Relaxed structures: amorphous As29Se45.4S25.6

A learned potential made each cell by melting and quenching, and set its density. DFT then relaxed only the atoms.

A cell of the glass (As24S21Se37), relaxed in r2SCAN-D3:
82
Lattice="13.4221 0 0 0 13.4221 0 0 0 13.4221" pbc="T T T"
S 7.07 7.55 0.006
Se 3.922 11.266 0.173
As 11.707 12.788 0.526
Se 8.68 4.361 0.641
Se 0.31 6.936 0.852
S 5.34 4.604 1.281
As 9.228 2.134 1.52
S 12.955 2.559 1.572
Se 0.018 0.418 1.92
Se 7.542 7.877 2.113
Se 10.812 11.209 2.154
Se 2.855 2.066 2.373
Se 3.352 11.925 2.359
As 7.215 4.575 2.544
Se 4.63 0.454 2.641
As 3.723 5.46 2.567
S 7.191 11.688 2.645
As 9.175 12.744 2.956
Se 7.364 2.194 3.051
S 5.607 8.446 3.067
Se 12.858 3.52 3.541
Se 3.175 3.61 4.082
Se 10.567 3.785 4.094
S 0.382 9.845 4.242
Se 4.981 6.692 4.265
As 7.414 10.869 4.793
As 1.173 11.869 4.928
Se 0.149 6.703 5.064
S 9.15 12.252 5.176
S 10.145 2.043 5.393
As 4.159 10.443 5.645
S 12.763 12.908 5.754
S 10.955 9.056 6.041
Se 5.748 12.193 5.964
Se 7.532 4.278 6.143
As 13.193 8.838 6.172
Se 12.602 5.13 6.485
S 1.781 1.685 6.567
Se 2.311 11.237 6.992
As 3.283 7.673 7.238
S 5.062 9.085 7.224
As 9.313 3.068 7.271
As 0.326 0.295 7.629
Se 4.349 5.54 7.583
As 7.376 6.181 7.6
Se 8.529 10.552 7.948
Se 7.643 1.456 7.961
S 0.632 5.05 8.197
Se 12.006 1.866 8.29
As 10.684 9.484 8.27
Se 9.737 6.293 8.374
Se 2.696 2.246 8.499
S 12.145 11.191 8.698
As 4.3 0.504 9.025
As 7.327 9.03 9.422
S 2.81 7.893 9.459
S 6.874 5.405 9.698
As 3.046 5.684 9.729
Se 8.579 0.312 9.783
S 12.909 5.629 9.851
Se 13.256 9.844 10.012
Se 3.069 12.281 10.256
As 11.954 1.278 10.642
As 8.881 5.909 10.554
Se 4.796 2.12 10.808
S 9.018 8.36 10.882
Se 6.41 10.462 11.136
Se 10.535 3.081 11.314
As 8.287 2.096 11.383
Se 0.536 2.279 11.54
As 0.6 4.686 11.592
Se 10.183 11.31 11.604
Se 4.181 5.679 11.898
As 11.951 9.904 12.141
S 4.933 0.79 12.528
As 2.905 13.178 12.51
S 1.366 8.033 12.669
As 8.079 9.599 12.678
Se 3.56 7.75 12.766
Se 12.281 5.509 13.064
Se 8.329 0.603 13.243
S 13.318 11.409 13.222

A cell of the glass (As24S21Se37), relaxed in r2SCAN-D3:
82
Lattice="13.4221 0 0 0 13.4221 0 0 0 13.4221" pbc="T T T"
Se 11.188 1.903 0.119
As 11.194 5.708 0.296
Se 4.066 12.999 0.348
S 4.078 9.691 0.478
As 2.285 2.242 0.758
Se 8.745 5.759 0.837
S 4.155 3.556 0.874
Se 0.648 4.001 0.863
S 7.457 0.458 1.268
As 0.271 12.597 1.647
As 6.858 11.731 1.732
As 10.382 12.417 1.707
Se 6.008 6.81 2.006
S 12.127 11.034 2.177
Se 2.009 11.276 2.674
As 3.608 13.168 2.757
Se 4.819 2.898 2.889
As 1.729 4.887 2.858
Se 8.814 11.024 2.928
S 4.241 7.085 3.194
S 13.305 0.747 3.336
Se 9.511 7.762 3.566
Se 5.564 12.208 3.739
Se 13.027 5.22 3.907
As 2.628 2.76 3.979
Se 4.835 9.065 4.249
Se 8.862 1.565 4.356
As 9.444 5.53 4.521
S 7.177 5.208 4.74
As 13.323 12.68 5.033
As 11.074 2.044 5.248
As 10.252 8.664 5.677
S 3.493 9.357 5.929
Se 2.582 6.013 5.969
Se 8.088 13.417 5.978
Se 1.949 0.06 6.105
Se 3.172 3.728 6.096
As 0.16 5.899 6.176
S 8.177 9.483 6.25
S 11.598 0.114 6.292
Se 6.367 6.454 6.369
S 5.994 0.346 6.45
Se 10.148 6.435 6.629
Se 10 3.141 7.102
Se 0.148 3.667 7.21
S 0.356 10.379 7.22
S 8.492 10.821 7.742
As 6.512 4.484 7.794
Se 3.946 8.438 7.94
As 1.917 11.883 7.919
Se 5.793 1.456 8.406
S 11.763 3.646 8.422
As 12.426 11.035 8.972
Se 4.53 4.988 9.127
S 5.08 9.927 9.146
Se 12.032 7.79 9.195
S 0.334 12.865 9.24
Se 8.194 4.791 9.517
Se 8.731 9.757 9.666
Se 7.349 0.429 9.782
As 6.655 8.455 9.842
Se 10.861 0.852 10.227
Se 13.194 9.523 10.711
Se 5.038 3.584 10.93
As 10.461 7.185 10.886
S 0.495 2.655 11.232
Se 6.209 12.557 11.376
Se 11.143 4.911 11.487
As 6.807 5.098 11.503
S 2.427 7.999 11.454
As 12.635 0.872 11.849
S 2.19 1.751 11.929
S 6.893 8.94 12.054
As 9.515 0.717 12.238
S 3.655 6.632 12.311
Se 1.203 11.089 12.362
Se 10.086 11.839 12.814
As 5.966 0.886 13.032
Se 11.452 7.991 12.985
Se 7.895 3.833 13.23
As 5.236 7.956 13.301
As 1.834 9.104 13.4

A cell of the glass (As22S20Se36), relaxed in r2SCAN-D3:
78
Lattice="13.2096 0 0 0 13.2096 0 0 0 13.2096" pbc="T T T"
Se 0.131 7.325 0.214
Se 6.239 2.509 0.888
Se 7.518 6.903 0.907
Se 12.4 5.325 1.036
Se 10.906 11.489 0.989
Se 2.953 1.016 1.098
S 6.776 8.932 1.172
S 3.196 5.627 1.573
Se 12.67 1.296 1.739
Se 1.317 2.673 1.676
S 2.768 9.676 1.81
S 9.149 12.408 1.829
As 4.581 2.006 2.584
As 10.934 6.348 2.691
Se 11.484 9.76 2.674
S 3.919 8.685 3.207
As 2.493 6.916 3.325
Se 5.705 0.039 3.446
S 10.222 4.326 3.426
S 9.535 9.382 3.503
Se 9.784 0.47 3.563
As 5.763 5.51 3.678
As 12.792 13.023 3.704
S 1.804 13.149 4.297
Se 7.135 7.348 4.505
Se 6.794 3.645 4.729
Se 12.272 6.678 4.697
Se 3.736 5.664 4.961
As 11.795 4.331 5.082
Se 8.772 12.56 5.349
S 12.251 0.982 5.58
As 9.548 10.26 5.627
As 4.813 0.03 5.679
Se 11.939 10.347 5.731
S 2.057 2.784 5.86
Se 5.893 11.151 6.193
As 1.183 0.711 6.325
Se 1.724 8.98 6.416
S 7.457 7.102 6.689
As 5.561 3.292 6.775
Se 10.186 4.364 6.905
S 6.336 1.193 6.972
Se 9.497 7.552 7.02
As 3.881 8.555 7.287
Se 2.365 3.884 7.733
S 0.487 5.12 7.845
S 11.89 9.807 7.931
S 4.659 10.593 7.952
As 11.398 2.683 8.142
Se 7.06 4.464 8.346
As 0.876 10.25 8.32
Se 9.358 1.566 8.755
As 10.511 12.705 8.951
S 8.786 11.281 9.094
S 5.606 5.714 9.286
As 3.363 0.547 9.52
Se 11.462 6.854 9.609
Se 3.392 8.194 9.673
S 1.186 1.158 9.845
Se 1.075 8.433 9.894
As 6.891 12.21 9.981
As 13.208 5.223 10.077
Se 11.75 3.359 10.424
Se 9.613 5.68 10.563
As 8.095 7.566 10.573
Se 4.547 2.259 10.796
Se 3.122 11.911 11.087
Se 6.22 10.222 11.187
S 12.803 11.461 11.237
Se 11.108 12.893 11.326
Se 7.718 0.412 11.749
As 1.105 13.099 11.731
Se 6.611 6.232 12.01
S 9.392 8.726 12.063
As 5.439 0.856 12.542
As 2.389 6.631 12.929
As 7.957 10.239 12.866
Se 3.321 8.874 13.039

A cell of the glass (As24S21Se37), relaxed in r2SCAN-D3:
82
Lattice="13.4221 0 0 0 13.4221 0 0 0 13.4221" pbc="T T T"
Se 10.561 0.076 0.144
Se 9.735 6.622 0.113
As 12.593 1.457 0.336
S 6.899 4.352 0.413
Se 2.955 0.761 0.581
S 1.292 4.054 0.568
S 10.742 3.469 0.836
Se 11.934 9.763 0.999
As 7.274 2.202 1.074
Se 3.43 8.65 1.214
S 9.851 9.718 1.732
Se 4.383 3.891 2.151
S 12.966 8.272 2.331
S 13.209 1.331 2.466
Se 9.654 6.408 2.469
Se 1.671 11.42 2.629
S 5.843 2.306 2.825
As 12.957 12.424 2.767
As 10.946 4.385 2.922
S 5.389 7.341 2.951
S 8.941 12.891 2.991
Se 9.817 10.856 3.602
S 9.291 3.251 3.918
S 3.215 3.753 4.073
S 12.475 8.797 4.22
Se 5.798 8.999 4.244
As 2.1 5.688 4.318
S 7.669 13.392 4.456
As 10.646 1.613 4.838
Se 7.601 6.265 5.049
As 3.284 9.213 4.953
As 0.578 10.39 5.027
S 12.931 12.42 5.036
Se 3.8 0.771 5.881
Se 3.21 7.072 6.035
As 4.993 12.121 6.11
Se 8.929 0.673 6.217
Se 0.43 2.504 6.282
Se 1.217 4.711 6.399
As 6.515 7.944 6.448
Se 10.517 6.709 6.57
Se 11.548 2.766 6.74
As 8.802 5.032 6.716
Se 8.054 9.735 6.961
Se 3.478 10.439 7.005
Se 13.088 9.691 7.317
S 6.154 2.985 7.655
As 4.058 2.103 7.877
Se 6.165 12.608 8.119
Se 12.071 5.958 8.156
Se 0.305 11.665 8.348
Se 11.514 12.586 8.312
As 5.553 4.994 8.549
Se 7.78 5.952 8.719
Se 4.531 0.297 9.371
As 8.072 9.278 9.393
S 5.832 9.058 9.534
As 1.121 7.713 9.844
Se 11.642 0.665 10.068
S 8.531 11.424 10.123
As 11.081 6.778 10.192
Se 1.788 5.552 10.72
Se 5.307 4.601 10.915
Se 2.458 9.476 10.908
Se 1.842 2.035 10.99
Se 11.483 4.559 11.09
S 12.695 8.121 11.078
Se 7.883 1.889 11.465
As 7.58 4.31 11.68
As 11.605 12.351 11.735
As 5.507 9.055 11.796
As 2.187 13.286 11.894
Se 5.411 11.449 12.212
As 7.82 11.304 12.283
S 7.704 9.047 12.496
S 6.192 1.233 12.704
As 3.056 2.948 12.989
S 0.132 12.753 12.966
As 1.513 6.102 13.063
Se 1.874 9.911 13.162
As 11.729 5.322 13.337
Se 3.814 6.7 13.396

A cell of the glass (As24S21Se37), relaxed in r2SCAN-D3:
82
Lattice="13.4221 0 0 0 13.4221 0 0 0 13.4221" pbc="T T T"
S 11.316 7.806 0.035
Se 5.31 9.723 0.168
Se 2.899 12.242 0.249
Se 7.772 7.427 0.43
Se 7.648 3.759 0.617
As 9.932 12.539 0.858
As 1.555 10.56 1.321
As 9.721 2.982 1.549
Se 9.68 10.262 1.631
S 12.999 11.754 1.584
S 10.978 4.911 1.842
Se 6.195 13.03 1.764
Se 4.153 6.073 1.877
S 13.349 0.278 2.039
Se 8.369 0.379 2.244
Se 2.762 1.186 3.203
As 1.442 7.202 3.305
S 3.703 7.707 3.272
Se 5.77 3.004 3.523
S 4.234 11.176 3.556
S 1.451 4.995 3.768
Se 8.938 10.465 3.975
Se 10.919 4.977 4.067
As 5.881 12.568 4.072
S 7.763 3.133 4.326
As 13.362 0.067 4.357
Se 4.433 1.284 4.714
As 11.186 10.741 4.675
Se 6.797 6.586 4.849
S 11.16 13.03 4.769
Se 11.054 2.821 4.95
S 13.219 2.248 5.01
S 3.729 10.267 5.402
Se 0.755 7.766 5.55
As 4.665 5.767 5.727
As 0.442 5.38 5.771
As 7.795 4.757 6.025
Se 7.835 0.522 6.421
S 10.656 9.888 6.758
Se 4.862 11.06 7.031
Se 5.779 4.123 7.125
Se 7.169 10.185 7.133
S 4.502 7.516 7.191
Se 2.249 4.722 7.328
S 12.465 9.611 7.692
Se 0.23 12.977 7.722
Se 1.656 1.428 7.857
S 8.062 1.91 8.122
Se 3.817 0.607 8.156
As 7.403 12.347 8.173
As 2.738 6.835 8.393
Se 10.886 5.856 8.677
S 9.588 12.26 8.836
As 7.572 6.939 9.37
As 9.743 0.949 9.481
S 12.735 3.333 9.622
Se 9.845 7.644 9.82
Se 12.398 10.389 9.778
S 4.119 5.887 9.985
As 0.543 12.275 9.995
S 6.61 8.686 10.489
As 3.622 0.606 10.574
As 3.013 4.077 10.706
As 11.86 5.073 10.756
Se 0.287 6.717 10.807
Se 7.281 5.077 10.918
Se 4.891 2.586 11.089
S 12.601 0.186 11.267
As 0.4 2.116 11.251
Se 5.357 12.524 11.26
Se 8.266 0.898 11.498
As 3.833 10.77 11.993
Se 8.543 12.153 12.346
As 5.903 7.71 12.414
Se 10.775 9.693 12.525
Se 0.89 9.605 12.612
Se 10.705 2.444 12.809
As 8.757 5.488 12.78
S 2.925 4.528 12.978
As 0.16 7.383 13.134
Se 12.953 3.23 13.202
As 3.199 6.693 13.188

A cell of the glass (As24S21Se38), relaxed in r2SCAN-D3:
83
Lattice="13.4816 0 0 0 13.4816 0 0 0 13.4816" pbc="T T T"
S 6.931 10.722 0.201
S 1.689 4.26 0.301
As 10.448 4.666 0.261
As 3.055 0.579 0.539
Se 11.811 9.01 0.567
Se 4.678 2.356 1.075
Se 8.338 3.905 1.087
Se 8.809 0.181 1.223
S 11.769 3.082 1.175
S 5.561 6.385 1.525
Se 6.906 12.503 1.735
Se 8.738 7.335 1.817
As 9.793 9.505 1.763
Se 1.183 1.268 1.851
Se 3.395 12.108 1.949
As 1.281 8.211 2.133
S 13.228 9.884 2.072
Se 13.192 6.415 2.568
Se 3.808 5.767 2.708
As 6.631 8.022 2.759
As 10.55 2.761 3.049
As 3.854 3.289 3.118
As 1.584 12.888 3.365
S 10.76 4.795 4.088
Se 5.963 2.99 4.217
Se 12.49 1.876 4.282
Se 0.87 5.404 4.37
S 3.285 0.282 4.578
Se 6.584 6.945 4.937
Se 10.283 11.682 4.852
As 8.46 13.291 4.898
S 6.65 11.924 5.047
Se 4.411 7.715 5.166
As 12.48 4.062 5.349
As 8.872 9.761 5.429
Se 1.473 9.867 5.382
Se 10.577 8.064 5.772
S 2.425 1.571 6.012
S 5.23 3.698 6.176
S 13.12 10.576 6.332
S 4.786 9.498 6.574
Se 0.266 12.736 6.622
Se 8.196 4.928 6.788
As 4.456 1.753 7.037
S 8.261 0.271 7.134
As 11.602 0.224 7.158
As 6.779 12.007 7.322
As 2.779 9.861 7.434
As 9.417 6.887 7.587
Se 9.963 3.571 7.71
Se 0.362 7.261 7.743
Se 8.291 10.146 7.732
S 11.098 5.462 8.184
S 2.419 7.679 8.173
Se 12.645 2.088 8.331
Se 5.794 6.495 8.907
Se 3.64 2.939 8.953
Se 10.979 12.482 9.155
S 13.129 8.491 9.611
S 11.162 8.646 9.719
S 6.535 1.04 9.791
As 0.647 0.899 9.852
Se 3.52 12.861 9.858
As 7.585 5.478 10.18
Se 5.238 9.712 10.184
Se 13.039 12.238 10.189
As 4.492 1.486 10.649
Se 0.679 5.348 10.745
As 4.402 6.306 10.873
Se 6.955 12.905 11.248
Se 10.492 7.175 11.428
S 8.329 7.365 11.37
Se 10.208 3.803 11.473
As 4.794 11.667 11.485
As 1.82 3.453 11.687
S 0.18 1.876 11.831
Se 5.975 4.749 11.85
S 9.825 1.719 12.004
Se 5.23 8.282 12.083
As 0.17 5.809 13.114
Se 9 10.417 13.143
As 7.923 1.877 13.216
Se 1.503 7.81 13.24
